Relaxed surfaces of Y3ClC2 (P-3m1)

Miller indices refer to the conventional cell with roughly a = 3.7 Å, c = 9.7 Å. A slab's termination, or an adsorbate's site, needn't be the most stable one. Unless it was free, the lattice is the bulk crystal's, which may come from another functional.

A (0001) slab (8 C, 4 Cl and 12 Y atoms), relaxed in r2SCAN:
24
Lattice="3.6631 0 0 0 6.3447 0 0 0 34.7558" pbc="T T F"
Cl 0 0.094 7.859
Y 0 2.062 9.834
Y 1.832 5.346 9.757
C 0 4.225 10.883
C 1.832 1.064 10.962
Y 1.832 3.188 12.493
Y 0 6.343 12.534
C 0 2.117 14.109
C 1.832 5.288 14.105
Y 1.832 1.066 15.22
Y 0 4.226 15.221
Cl 0 0 17.379
Cl 1.832 3.172 17.377
Y 0 2.106 19.536
Y 1.832 5.291 19.535
C 1.832 1.056 20.647
C 0 4.229 20.651
Y 1.832 3.174 22.222
Y 0 6.329 22.263
C 0 2.108 23.794
C 1.832 5.292 23.873
Y 1.832 1.111 24.922
Y 0 4.171 24.999
Cl 1.832 3.078 26.896

A (0001) slab (4 C, 2 Cl and 6 Y atoms), relaxed in r2SCAN with the first 6 atoms held:
12
Lattice="3.6631 0 0 -1.8316 3.1723 0 0 0 32.5986" pbc="T T F"
Y 0 0 12.514
C 0 2.115 14.108
Y 1.832 1.057 15.221
Cl 0 0 17.378
Y 0 2.115 19.535
C 1.832 1.057 20.648
Cl 0 0 7.93
Y 0 2.115 9.687
C 1.832 1.057 11.017
Y 0 0 22.22
C 0 2.115 23.863
Y 1.832 1.057 24.938
